Relaxed point defects in LaNbN2 (Pnma)

Each is one defect in a periodic cell, named by the atoms that it adds and removes. Nearby atoms may have rearranged, and its site needn't be the most stable one. Unless it was free, the lattice is the bulk crystal's, which may come from another functional.

One N vacancy (La24N47Nb24), relaxed in r2SCAN:
95
Lattice="11.8005 0 0 -5.9002 10.36 0 5.9002 0 11.099" pbc="T T T"
N 4.209 0.863 0.184
N 10.165 0.863 0.247
N -1.682 4.338 0.191
N 4.221 4.312 0.185
N 4.218 7.749 0.191
N -1.679 7.775 0.185
Nb 3.405 2.594 1.199
Nb 9.308 2.622 1.188
Nb -2.49 6.047 1.207
Nb 3.41 6.04 1.207
Nb -2.495 9.492 1.199
Nb 3.408 9.464 1.188
La 6.359 0.863 1.519
La 0.478 4.318 1.534
La 6.369 4.312 1.537
La 0.469 7.774 1.537
La 6.378 7.768 1.534
La 0.473 0.863 1.55
N 1.987 2.594 2.788
N 4.923 2.585 2.758
N 7.869 2.592 2.779
N 10.84 2.606 2.773
N -0.974 6.046 2.751
N 1.975 6.039 2.796
N 4.926 6.041 2.751
N 7.875 6.047 2.796
N -3.913 9.493 2.788
N -0.978 9.502 2.758
N 1.969 9.495 2.779
N 4.94 9.481 2.773
La 3.39 0.863 4.024
La 9.283 0.863 3.98
La 3.412 4.317 4.022
La 9.311 4.318 4.017
La 3.411 7.769 4.017
La 9.313 7.77 4.022
Nb 12.235 2.607 4.349
Nb 6.335 9.48 4.349
Nb 6.332 2.583 4.36
Nb 0.449 6.038 4.355
Nb 6.35 6.049 4.355
Nb 0.432 9.504 4.36
N 7.133 4.317 5.347
N 1.233 7.77 5.347
N 7.157 0.863 5.352
N 13.043 0.863 5.422
N 1.264 4.329 5.362
N 7.164 7.758 5.362
N 10.519 2.627 5.725
N 4.639 6.044 5.741
N 10.54 6.043 5.741
N 4.619 9.46 5.725
N 4.64 2.6 5.76
N -1.261 9.486 5.76
Nb 11.223 0.863 6.594
Nb 5.444 0.863 6.734
Nb 11.352 4.322 6.75
Nb 5.452 7.764 6.75
Nb 5.439 4.328 6.758
Nb -0.461 7.759 6.758
La 2.485 2.602 7.074
La 8.372 2.597 7.071
La 2.484 6.046 7.083
La 8.385 6.04 7.083
La 2.472 9.49 7.071
La 8.385 9.485 7.074
N 6.87 0.863 8.339
N 9.876 0.863 8.265
N 3.923 4.319 8.312
N 6.871 4.314 8.344
N 9.825 4.31 8.308
N 0.971 7.772 8.344
N 3.925 7.776 8.308
N 9.823 7.768 8.312
N 15.647 0.863 8.358
N 12.777 4.305 8.352
N 6.877 7.781 8.352
La 5.459 2.598 9.569
La 11.313 2.593 9.576
La 5.437 6.048 9.574
La 11.337 6.039 9.574
La 5.413 9.494 9.576
La 11.359 9.488 9.569
Nb 8.405 0.863 9.892
Nb 8.405 4.31 9.9
Nb 14.296 4.316 9.901
Nb 2.505 7.776 9.9
Nb 8.396 7.771 9.901
Nb 14.447 0.863 10.055
N 7.605 2.58 10.901
N 13.501 2.613 10.865
N 7.615 6.04 10.897
N 13.516 6.047 10.897
N 1.705 9.507 10.901
N 7.601 9.474 10.865
